Relaxed surfaces of ZrCu5 (F-43m)

Miller indices refer to the conventional cell with roughly a = 6.8 Å. A slab's termination, or an adsorbate's site, needn't be the most stable one. Unless it was free, the lattice is the bulk crystal's, which may come from another functional.

A (111) slab (20 Cu and 4 Zr atoms), relaxed in r2SCAN with the first 8 atoms held:
24
Lattice="4.8253 0 0 -2.4127 4.1788 0 0 0 29.2854" pbc="T T F"
Cu 2.413 1.393 11.922
Zr 0 2.786 12.425
Cu 1.198 0.692 13.906
Cu 3.627 0.692 13.906
Cu 2.413 2.796 13.906
Cu 0 2.786 15.38
Cu 0 0 15.862
Zr 2.413 1.393 16.365
Cu 2.413 1.393 7.889
Cu 0 2.786 7.91
Zr 0 0 8.5
Cu -1.202 2.092 9.968
Cu 1.202 2.092 9.968
Cu 0 4.174 9.968
Cu 0 0 11.398
Cu 0 1.404 17.851
Cu -1.197 3.477 17.851
Cu 1.197 3.477 17.851
Cu 2.413 1.393 19.259
Cu 0 2.786 19.816
Zr 0 0 20.265
Cu 2.413 0.017 21.781
Cu 1.221 2.081 21.781
Cu 3.604 2.081 21.781

A (111) slab (40 Cu and 8 Zr atoms), relaxed in r2SCAN with the first 22 atoms held:
48
Lattice="4.8253 0 0 0 8.3577 0 0 0 30.7594" pbc="T T F"
Cu 2.413 1.393 11.922
Cu 0 5.572 11.922
Zr 0 2.786 12.425
Zr 2.413 6.965 12.425
Cu 1.198 0.692 13.906
Cu 3.627 0.692 13.906
Cu 2.413 2.796 13.906
Cu 1.215 4.87 13.906
Cu 3.611 4.87 13.906
Cu 0 6.975 13.906
Cu 0 2.786 15.38
Cu 2.413 6.965 15.38
Cu 0 0 15.862
Cu 2.413 4.179 15.862
Zr 2.413 1.393 16.365
Zr 0 5.572 16.365
Cu 0 1.403 17.846
Cu 1.198 3.477 17.846
Cu 3.627 3.477 17.846
Cu 2.413 5.582 17.846
Cu 1.215 7.656 17.846
Cu 3.611 7.656 17.846
Cu 2.413 1.4 7.888
Cu 0 2.662 7.912
Cu 2.413 7.109 7.928
Zr 0 0.06 8.561
Zr 2.413 4.11 8.585
Cu 0 4.19 9.908
Cu 1.198 6.244 9.9
Cu 3.627 6.244 9.9
Cu 1.204 2.097 9.992
Cu 3.622 2.097 9.992
Cu 2.413 8.337 10.015
Cu 0 0.001 11.42
Cu 2.413 4.178 11.4
Cu 2.413 1.404 19.267
Cu 0 5.563 19.271
Cu 0 2.78 19.811
Cu 2.413 6.972 19.825
Zr 0 0.003 20.231
Zr 2.413 4.177 20.267
Cu 1.215 2.074 21.809
Cu 3.61 2.074 21.809
Cu 0 4.2 21.759
Cu 1.187 6.267 21.809
Cu 3.638 6.267 21.809
Cu 2.413 0.009 21.876
Cu 0 0.002 22.779

A (110) slab (25 Cu and 5 Zr atoms), relaxed in r2SCAN with the first 12 atoms held:
30
Lattice="4.8253 0 0 0 6.824 0 0 0 25.8654" pbc="T T F"
Cu 0 2.565 11.127
Cu 2.413 5.977 11.111
Zr 0 0 12.325
Cu 2.413 1.706 12.325
Cu 1.198 4.259 12.325
Cu 3.627 4.259 12.325
Cu 0 2.565 13.523
Cu 2.413 5.977 13.54
Cu 1.215 0.847 14.738
Cu 3.611 0.847 14.738
Zr 2.413 3.412 14.738
Cu 0 5.118 14.738
Cu 1.215 4.198 7.555
Cu 3.61 4.198 7.555
Zr 0 6.774 7.721
Cu 2.413 1.717 7.87
Cu 0 2.47 8.576
Cu 2.413 6.002 8.61
Zr 2.413 3.408 9.943
Cu 1.209 0.831 9.957
Cu 3.617 0.831 9.957
Cu 0 5.143 9.971
Cu 2.413 5.906 15.947
Cu 0 2.619 15.983
Cu 2.413 1.687 17.041
Zr 0 6.793 17.011
Cu 1.21 4.239 17.32
Cu 3.615 4.239 17.32
Cu 0 2.303 18.32
Cu 2.413 6.275 18.32

A (100) slab (50 Cu and 10 Zr atoms), relaxed in r2SCAN:
60
Lattice="6.824 0 0 0 6.824 0 0 0 32.0601" pbc="T T F"
Cu 5.118 1.706 7.918
Cu 2.628 0.959 8.316
Cu 0.784 2.453 8.316
Cu 5.865 4.197 8.316
Cu 4.371 6.04 8.316
Zr 3.4 3.423 9.293
Zr 0.012 6.813 9.293
Cu 0.854 4.266 9.954
Cu 2.558 5.97 9.954
Cu 4.236 0.823 10.099
Cu 6 2.589 10.099
Cu 1.706 1.706 10.948
Cu 5.118 5.118 10.947
Cu 2.556 4.266 11.747
Cu 0.856 5.97 11.747
Cu 5.98 0.845 11.777
Cu 4.256 2.567 11.777
Zr 3.412 -0.001 12.641
Zr 0 3.413 12.641
Cu 0.85 0.836 13.468
Cu 2.562 2.576 13.468
Cu 4.249 4.263 13.465
Cu 5.987 5.973 13.465
Cu 5.118 1.706 14.318
Cu 1.706 5.118 14.309
Cu 2.567 0.85 15.186
Cu 0.845 2.562 15.186
Cu 5.973 4.258 15.184
Cu 4.263 5.978 15.184
Zr -0.001 0 16.03
Zr 3.413 3.412 16.03
Cu 4.263 0.846 16.876
Cu 5.973 2.566 16.876
Cu 0.845 4.262 16.874
Cu 2.567 5.974 16.874
Cu 5.118 5.118 17.742
Cu 1.706 1.706 17.751
Cu 5.987 0.851 18.595
Cu 4.249 2.561 18.595
Cu 2.562 4.248 18.592
Cu 0.85 5.988 18.592
Zr 3.412 0.001 19.419
Zr 0 3.411 19.419
Cu 0.856 0.854 20.313
Cu 2.556 2.558 20.313
Cu 4.256 4.257 20.283
Cu 5.98 5.979 20.283
Cu 5.118 1.706 21.113
Cu 1.706 5.118 21.112
Cu 6 4.235 21.961
Cu 4.236 6.001 21.961
Cu 2.558 0.854 22.106
Cu 0.854 2.558 22.106
Zr 0.012 0.011 22.768
Zr 3.4 3.401 22.768
Cu 4.371 0.785 23.744
Cu 5.865 2.628 23.744
Cu 0.784 4.371 23.744
Cu 2.628 5.865 23.744
Cu 5.118 5.118 24.143

A (311) slab (25 Cu and 5 Zr atoms), relaxed in r2SCAN with the first 11 atoms held:
30
Lattice="4.8253 0 0 -2.4127 8.0019 0 0 0 24.5178" pbc="T T F"
Cu 1.215 2.544 10.594
Cu 3.611 2.544 10.594
Cu 0 6.542 10.579
Cu 2.413 5.092 10.845
Cu 2.413 0.738 11.615
Zr 0 4.365 12.388
Cu 2.413 2.905 12.637
Cu -1.215 6.908 12.651
Cu 1.215 6.908 12.651
Cu 0 1.455 12.903
Cu 2.413 5.102 13.673
Cu 0 0.086 7.63
Cu 0 2.226 8.482
Zr 2.413 3.662 8.461
Cu -1.214 6.208 8.496
Cu 1.214 6.208 8.496
Cu 2.413 0.765 8.949
Cu 0 4.399 9.515
Zr 0 0.009 10.279
Zr 2.413 0.715 14.428
Cu 1.18 3.248 14.706
Cu 3.645 3.248 14.706
Cu 2.413 7.315 14.695
Cu 0 5.785 14.922
Cu 0 1.485 15.923
Zr 2.413 5.091 16.339
Cu 2.413 2.147 16.672
Cu 0 3.798 16.741
Cu -1.16 7.57 16.74
Cu 1.16 7.57 16.74

A (331) slab (35 Cu and 7 Zr atoms), relaxed in r2SCAN with the first 16 atoms held:
42
Lattice="4.8253 0 0 2.4127 10.5165 0 0 0 25.77" pbc="T T F"
Cu 2.413 0.004 11.209
Cu 3.627 5.252 11.22
Cu 6.023 5.252 11.22
Cu 2.413 2.768 11.805
Cu 2.413 7.203 12.008
Zr 4.825 1.107 12.197
Cu 4.825 3.878 12.774
Cu 3.611 9.127 12.785
Cu 6.04 9.127 12.785
Cu 4.825 6.642 13.371
Cu 2.413 0.561 13.573
Zr 2.413 4.982 13.762
Cu 2.413 7.753 14.34
Cu 1.215 2.485 14.351
Cu 3.611 2.485 14.351
Cu 0 0 14.936
Zr 2.413 10.405 7.831
Cu 4.825 2.903 8.094
Cu 3.634 7.949 8.12
Cu 6.017 7.949 8.12
Cu 4.825 9.926 8.849
Cu 4.825 5.519 8.932
Zr 2.413 3.899 9.136
Cu 2.413 6.549 9.543
Cu 1.226 1.384 9.634
Cu 3.599 1.384 9.634
Cu 2.413 9.427 10.34
Cu 4.825 3.309 10.456
Zr 4.825 7.722 10.631
Cu 4.825 4.467 15.15
Zr 4.825 8.845 15.272
Cu 2.413 1.088 15.91
Cu 3.616 6.341 16.03
Cu 6.035 6.341 16.03
Cu 2.413 3.848 16.386
Zr 4.825 2.188 16.76
Cu 2.413 8.344 16.769
Cu 4.825 4.784 17.505
Cu 3.625 10.263 17.545
Cu 6.025 10.263 17.545
Cu 4.825 7.916 17.65
Cu 2.413 1.949 18.136

A (211) slab (40 Cu and 8 Zr atoms), relaxed in r2SCAN with the first 18 atoms held:
48
Lattice="4.8253 0 0 0 11.8196 0 0 0 25.4618" pbc="T T F"
Cu 1.198 10.339 10.997
Cu 3.627 10.339 10.997
Cu 0 0.985 11.689
Cu 2.413 2.459 11.679
Zr 0 3.94 11.689
Cu 0 8.383 11.689
Cu 1.215 6.399 12.39
Cu 3.611 6.399 12.39
Zr 2.413 0 13.082
Cu 2.413 4.443 13.082
Cu 2.413 8.865 13.082
Cu 0 10.339 13.072
Cu 1.198 2.459 13.783
Cu 3.627 2.459 13.783
Cu 0 0.503 14.475
Cu 0 4.925 14.475
Cu 2.413 6.399 14.465
Zr 0 7.88 14.475
Cu 0 2.341 7.492
Zr 2.413 3.915 7.718
Cu 2.413 8.447 7.668
Cu 2.413 1.144 7.889
Cu 1.215 6.43 8.161
Cu 3.61 6.43 8.161
Cu 0 4.461 8.811
Cu 2.413 10.445 8.812
Zr 0 0.004 8.929
Cu 0 8.842 9.063
Cu 1.191 2.483 9.646
Cu 3.634 2.483 9.646
Zr 2.413 7.879 10.248
Cu 2.413 0.503 10.337
Cu 2.413 4.897 10.325
Cu 0 6.387 10.26
Cu 1.231 10.329 15.167
Cu 3.594 10.329 15.167
Cu 2.413 0.967 15.816
Cu 0 2.477 15.845
Zr 2.413 3.964 15.819
Cu 2.413 8.38 16.016
Cu 1.18 6.398 16.608
Cu 3.646 6.398 16.608
Cu 0 8.908 16.924
Zr 0 0.013 17.101
Cu 0 4.408 17.285
Cu 2.413 10.491 17.263
Cu 1.248 2.364 17.883
Cu 3.577 2.364 17.883

A (210) slab (35 Cu and 7 Zr atoms), relaxed in r2SCAN with the first 15 atoms held:
42
Lattice="6.824 0 0 -3.412 7.6295 0 0 0 25.3079" pbc="T T F"
Cu 0.847 3.431 10.925
Cu 2.565 7.24 10.936
Zr 0 6.104 11.315
Cu 4.259 1.147 11.704
Cu 2.565 4.967 11.694
Cu -1.706 3.815 12.078
Cu 2.565 2.662 12.462
Cu -2.565 6.482 12.451
Zr 0 1.526 12.841
Cu 2.565 0.39 13.219
Cu 0.847 4.199 13.23
Cu 1.706 6.867 13.604
Cu 4.259 1.905 13.977
Cu -0.847 5.714 13.988
Zr 3.412 4.578 14.367
Cu 2.679 1.271 7.905
Cu 5.061 2.339 7.919
Cu 4.041 4.803 7.938
Zr 0.072 0.033 8.452
Cu 0.898 2.703 8.569
Cu -0.849 6.53 8.575
Cu 1.737 5.359 9.248
Cu 4.332 0.29 9.282
Cu -0.792 4.235 9.301
Zr 3.385 3.032 9.868
Cu -0.825 1.939 10.189
Cu -2.535 5.715 10.159
Cu 1.674 0.749 10.625
Cu -0.84 3.417 14.715
Cu -2.605 7.237 14.772
Cu 1.683 2.284 15.036
Cu 0.881 4.963 15.495
Cu 5.963 1.111 15.587
Zr 3.391 0.014 15.814
Cu 4.299 2.743 16.357
Cu -1.684 5.313 16.444
Cu 2.541 6.49 16.368
Cu 0.958 0.232 17.097
Cu 2.603 4.232 17.111
Zr 0.062 3.033 17.191
Cu 2.504 1.902 17.659
Cu 0.556 5.711 17.734

A (111) slab (10 Cu and 2 Zr atoms), relaxed in RPBE with the first 6 atoms held:
12
Lattice="4.9288 0 0 -2.4644 4.2684 0 0 0 21.5424" pbc="T T F"
Cu 2.464 1.423 6.62
Cu 0 2.846 6.658
Zr 0 0 7.311
Cu 2.464 0.008 8.768
Cu 1.239 2.13 8.768
Cu 3.689 2.13 8.768
Cu 0 0 10.185
Cu 2.464 1.423 10.767
Zr 0 2.846 11.254
Cu 1.216 0.702 12.78
Cu 3.712 0.702 12.78
Cu 2.464 2.864 12.78

A (111) slab with C added as an adsorbate (1 C, 30 Cu and 6 Zr atoms), relaxed in RPBE with the first 18 atoms held:
37
Lattice="0 8.5369 0 -7.3931 4.2684 0 0 0 21.5424" pbc="T T F"
Cu -1.218 0.703 6.248
Cu -2.464 2.862 6.248
Cu -6.175 4.972 6.248
Cu -3.682 4.972 6.248
Cu -1.246 4.972 6.248
Cu -4.929 7.13 6.248
Cu 0 7.13 6.248
Cu -6.147 9.24 6.248
Cu -3.711 9.24 6.248
Zr -4.929 2.846 7.762
Zr 0 2.846 7.762
Zr -2.464 7.114 7.762
Cu -2.464 1.423 8.274
Cu -4.929 5.691 8.274
Cu 0 5.691 8.274
Cu 0 0 8.768
Cu -2.464 4.268 8.768
Cu -4.929 8.537 8.768
Cu -1.228 2.124 10.244
Cu -0.001 4.255 10.176
Cu -6.167 6.393 10.244
Cu -1.25 6.436 10.228
Cu -6.144 10.705 10.229
Cu -3.695 2.142 10.308
Cu -4.87 4.267 10.261
Cu -3.699 6.41 10.309
Cu -2.524 8.536 10.261
Zr -0.001 0.022 11.64
Zr -2.234 4.283 11.831
Zr -5.161 8.551 11.831
C -0.001 4.242 12.227
Cu -4.92 2.88 12.401
Cu -4.925 5.66 12.435
Cu -2.475 7.149 12.401
Cu -2.471 9.928 12.435
Cu -0.001 6.117 12.587
Cu -0.001 2.402 12.729

A (111) slab with C added as an adsorbate (1 C, 30 Cu and 6 Zr atoms), relaxed in RPBE with the first 18 atoms held:
37
Lattice="0 8.5369 0 -7.3931 4.2684 0 0 0 21.5424" pbc="T T F"
Cu -2.464 1.423 6.62
Cu -4.929 5.691 6.62
Cu 0 5.691 6.62
Cu -4.929 2.846 6.658
Cu 0 2.846 6.658
Cu -2.464 7.114 6.658
Zr 0 0 7.311
Zr -2.464 4.268 7.311
Zr -4.929 8.537 7.311
Cu -3.689 2.13 8.768
Cu -1.239 2.13 8.768
Cu -4.929 4.277 8.768
Cu 0 4.277 8.768
Cu -6.154 6.399 8.768
Cu -3.704 6.399 8.768
Cu -1.225 6.399 8.768
Cu -2.464 8.545 8.768
Cu -6.168 10.667 8.768
Cu -4.894 8.544 10.139
Cu -2.485 4.301 10.195
Cu -7.387 12.751 10.153
Cu -4.91 5.739 10.788
Cu -7.305 9.913 10.814
Cu -2.505 9.971 10.773
Zr -2.461 7.149 11.249
Zr -0.072 2.791 11.278
Zr -4.931 2.906 11.254
Cu -2.567 2.99 12.742
Cu -0.065 7.284 12.661
Cu -5.094 7.364 12.73
Cu -6.134 5.009 12.804
Cu -3.628 5.207 12.82
Cu -3.683 9.321 12.797
Cu -1.252 0.802 12.852
Cu -1.145 5.003 12.879
C -6.854 8.251 12.927
Cu -5.947 9.838 13.437

A (111) slab (30 Cu and 6 Zr atoms), relaxed in RPBE with the first 18 atoms held:
36
Lattice="0 8.5369 0 -7.3931 4.2684 0 0 0 21.5424" pbc="T T F"
Cu -1.218 0.703 6.248
Cu -2.464 2.862 6.248
Cu -6.175 4.972 6.248
Cu -3.682 4.972 6.248
Cu -1.246 4.972 6.248
Cu -4.929 7.13 6.248
Cu 0 7.13 6.248
Cu -6.147 9.24 6.248
Cu -3.711 9.24 6.248
Zr -4.929 2.846 7.762
Zr 0 2.846 7.762
Zr -2.464 7.114 7.762
Cu -2.464 1.423 8.274
Cu -4.929 5.691 8.274
Cu 0 5.691 8.274
Cu 0 0 8.768
Cu -2.464 4.268 8.768
Cu -4.929 8.537 8.768
Cu -3.704 2.142 10.247
Cu -1.225 2.142 10.245
Cu -4.927 4.263 10.247
Cu -6.169 6.411 10.245
Cu -3.689 6.41 10.247
Cu -1.24 6.411 10.246
Cu -2.467 8.532 10.247
Cu -6.153 10.68 10.246
Cu 0 4.264 10.25
Zr 0 0.006 11.711
Zr -2.463 4.271 11.71
Zr -4.93 8.54 11.71
Cu -2.463 1.425 12.394
Cu -4.93 2.849 12.362
Cu 0 2.845 12.365
Cu -4.931 5.694 12.394
Cu 0 5.704 12.396
Cu -2.463 7.117 12.362

A (110) slab (15 Cu and 3 Zr atoms), relaxed in RPBE:
18
Lattice="4.9288 0 0 0 6.9703 0 0 0 22.4075" pbc="T T F"
Cu 0 2.877 7.559
Cu 1.232 0.837 8.661
Cu 3.697 0.837 8.661
Zr 2.464 3.477 8.86
Cu 0 5.159 9.008
Cu 2.464 6.089 9.871
Cu 0 2.557 9.982
Cu 2.464 1.762 11.204
Cu 1.244 4.327 11.204
Cu 3.685 4.327 11.204
Zr 0 6.908 11.204
Cu 0 2.557 12.426
Cu 2.464 6.089 12.537
Cu 0 5.159 13.4
Zr 2.464 3.477 13.548
Cu 1.232 0.837 13.746
Cu 3.697 0.837 13.746
Cu 0 2.877 14.848

A (110) slab with C added as an adsorbate (1 C, 30 Cu and 6 Zr atoms), relaxed in RPBE with the first 22 atoms held:
37
Lattice="4.9288 6.9703 0 -4.9288 6.9703 0 0 0 22.4075" pbc="T T F"
Cu 0 2.877 6.309
Cu 0 9.847 6.309
Cu -3.697 7.807 7.411
Cu -1.232 7.807 7.411
Cu 1.232 7.807 7.411
Cu 3.697 7.807 7.411
Zr -2.464 10.447 7.61
Zr 2.464 10.447 7.61
Cu 0 5.159 7.758
Cu 0 12.129 7.758
Cu -2.464 6.089 8.621
Cu 2.464 6.089 8.621
Cu 0 2.557 8.732
Cu 0 9.527 8.732
Cu -1.244 4.327 9.954
Cu 1.244 4.327 9.954
Zr 0 6.908 9.954
Cu -2.464 8.733 9.954
Cu 2.464 8.733 9.954
Cu -1.244 11.297 9.954
Cu 1.244 11.297 9.954
Zr 0 13.878 9.954
Cu 0 2.449 11.144
Cu -2.419 6.079 11.245
Cu 2.419 6.078 11.246
Cu 0 9.582 11.198
Cu 0 5.498 12.237
Cu 0.001 12.135 12.159
Zr -2.196 3.497 12.412
Zr 2.197 3.497 12.411
Cu -3.705 7.619 12.511
Cu 3.705 7.621 12.508
Cu -1.253 7.873 12.456
Cu 1.253 7.874 12.456
C 0.001 3.636 12.886
Cu 0 9.903 13.578
Cu -0.001 2.139 14.07

A (110) slab with C added as an adsorbate (1 C, 30 Cu and 6 Zr atoms), relaxed in RPBE with the first 22 atoms held:
37
Lattice="4.9288 6.9703 0 -4.9288 6.9703 0 0 0 22.4075" pbc="T T F"
Cu 0 2.877 6.309
Cu 0 9.847 6.309
Cu -3.697 7.807 7.411
Cu -1.232 7.807 7.411
Cu 1.232 7.807 7.411
Cu 3.697 7.807 7.411
Zr -2.464 10.447 7.61
Zr 2.464 10.447 7.61
Cu 0 5.159 7.758
Cu 0 12.129 7.758
Cu -2.464 6.089 8.621
Cu 2.464 6.089 8.621
Cu 0 2.557 8.732
Cu 0 9.527 8.732
Cu -1.244 4.327 9.954
Cu 1.244 4.327 9.954
Zr 0 6.908 9.954
Cu -2.464 8.733 9.954
Cu 2.464 8.733 9.954
Cu -1.244 11.297 9.954
Cu 1.244 11.297 9.954
Zr 0 13.878 9.954
Cu 2.423 6.252 11.149
Cu 0.192 2.489 11.226
Cu -2.438 6.126 11.237
Cu -0.04 9.526 11.187
Cu 0.068 12.044 12.116
Cu -0.084 5.225 12.153
Zr -2.488 3.549 12.306
Zr 2.487 3.882 12.498
Cu 0.961 7.696 12.526
Cu 3.444 7.978 12.456
Cu -1.589 8.065 12.493
Cu -4.063 7.288 12.711
C -3.31 9.017 12.89
Cu -0.064 2.897 13.601
Cu 0.038 9.896 13.601

A (110) slab (30 Cu and 6 Zr atoms), relaxed in RPBE with the first 22 atoms held:
36
Lattice="4.9288 6.9703 0 -4.9288 6.9703 0 0 0 22.4075" pbc="T T F"
Cu 0 2.877 6.309
Cu 0 9.847 6.309
Cu -3.697 7.807 7.411
Cu -1.232 7.807 7.411
Cu 1.232 7.807 7.411
Cu 3.697 7.807 7.411
Zr -2.464 10.447 7.61
Zr 2.464 10.447 7.61
Cu 0 5.159 7.758
Cu 0 12.129 7.758
Cu -2.464 6.089 8.621
Cu 2.464 6.089 8.621
Cu 0 2.557 8.732
Cu 0 9.527 8.732
Cu -1.244 4.327 9.954
Cu 1.244 4.327 9.954
Zr 0 6.908 9.954
Cu -2.464 8.733 9.954
Cu 2.464 8.733 9.954
Cu -1.244 11.297 9.954
Cu 1.244 11.297 9.954
Zr 0 13.878 9.954
Cu 0 2.554 11.172
Cu 0 9.527 11.173
Cu -2.464 6.093 11.282
Cu 2.464 6.093 11.283
Cu 0 5.167 12.15
Cu 0.001 12.13 12.149
Zr -2.461 3.481 12.294
Zr 2.461 3.481 12.293
Cu -3.697 7.808 12.5
Cu -1.233 7.811 12.497
Cu 1.232 7.811 12.497
Cu 3.697 7.81 12.497
Cu -0.001 2.881 13.596
Cu 0 9.851 13.595

A (311) slab (20 Cu and 4 Zr atoms), relaxed in RPBE with the first 13 atoms held:
24
Lattice="4.9288 0 0 -2.4644 8.1734 0 0 0 22.6199" pbc="T T F"
Cu 0 0.07 6.42
Cu 0 2.276 7.241
Zr 2.464 3.734 7.278
Cu -1.244 6.311 7.278
Cu 1.244 6.311 7.278
Cu 2.464 0.788 7.757
Cu 0 4.467 8.352
Zr 0 0 9.141
Cu 1.239 2.598 9.409
Cu 3.689 2.598 9.409
Cu 0 6.683 9.396
Cu 2.464 5.201 9.667
Cu 2.464 0.752 10.453
Zr 0 4.442 11.269
Cu 2.464 2.997 11.515
Cu -1.259 7.017 11.514
Cu 1.259 7.017 11.514
Cu 0 1.451 11.736
Cu 2.464 5.221 12.799
Zr 2.464 0.727 13.157
Cu 1.187 3.237 13.616
Cu 3.741 3.237 13.616
Cu 0 5.923 13.551
Cu 2.464 7.624 13.605

A (311) slab (20 Cu and 4 Zr atoms), relaxed in RPBE with the first 13 atoms held:
24
Lattice="4.9288 0 0 -2.4644 8.1734 0 0 0 22.6199" pbc="T T F"
Cu 1.189 3.269 6.52
Cu 3.74 3.269 6.52
Cu 2.464 7.621 6.52
Cu 0 5.928 6.584
Zr 2.464 0.747 6.946
Cu 2.464 5.234 7.382
Cu 0 1.486 8.352
Cu 2.464 2.968 8.622
Cu -1.239 7.057 8.61
Cu 1.239 7.057 8.61
Zr 0 4.458 8.877
Cu 2.464 0.752 9.667
Cu 2.464 5.201 10.453
Cu 1.231 2.624 10.697
Cu 3.698 2.624 10.697
Cu 0 6.705 10.766
Zr 0 0.032 11.092
Cu 0 4.506 11.809
Cu 2.464 0.833 12.389
Zr 2.464 3.755 12.839
Cu 0 2.296 12.887
Cu -1.243 6.341 12.897
Cu 1.243 6.341 12.897
Cu 0 0.105 13.777

A (311) slab with C added as an adsorbate (1 C, 40 Cu and 8 Zr atoms), relaxed in RPBE with the first 26 atoms held:
49
Lattice="2.4644 8.1734 0 -9.8575 0 0 0 0 22.6199" pbc="T T F"
Cu -4.929 0.07 6.42
Cu 0 0.07 6.42
Cu -4.929 2.276 7.241
Cu 0 2.276 7.241
Zr -7.393 3.734 7.278
Zr -2.464 3.734 7.278
Cu -6.172 6.311 7.278
Cu -3.685 6.311 7.278
Cu -1.244 6.311 7.278
Cu 1.244 6.311 7.278
Cu -7.393 0.788 7.757
Cu -2.464 0.788 7.757
Cu -4.929 4.467 8.352
Cu 0 4.467 8.352
Zr -4.929 0 9.141
Zr 0 0 9.141
Cu -8.618 2.598 9.409
Cu -6.168 2.598 9.409
Cu -3.689 2.598 9.409
Cu -1.239 2.598 9.409
Cu -4.929 6.683 9.396
Cu 0 6.683 9.396
Cu -7.393 5.201 9.667
Cu -2.464 5.201 9.667
Cu -7.393 0.752 10.453
Cu -2.464 0.752 10.453
Zr -4.933 4.486 11.243
Zr 0.005 4.43 11.274
Cu -4.933 1.516 11.54
Cu -7.37 3.049 11.505
Cu -2.488 3.009 11.507
Cu -3.665 6.996 11.522
Cu -1.273 6.963 11.51
Cu 1.247 7.037 11.551
Cu -6.175 7.068 11.565
Cu 0.003 1.48 11.727
Cu -2.463 5.156 12.818
Cu -7.382 5.282 12.844
Zr -7.064 0.829 13.209
Zr -2.797 0.768 13.19
Cu -1.18 3.127 13.59
Cu -8.659 3.261 13.597
Cu -4.882 5.879 13.563
Cu -0.041 5.895 13.554
Cu -7.415 7.822 13.597
C -4.942 1.428 13.686
Cu -3.755 3.237 13.694
Cu -6.091 3.329 13.68
Cu -2.478 7.421 13.772
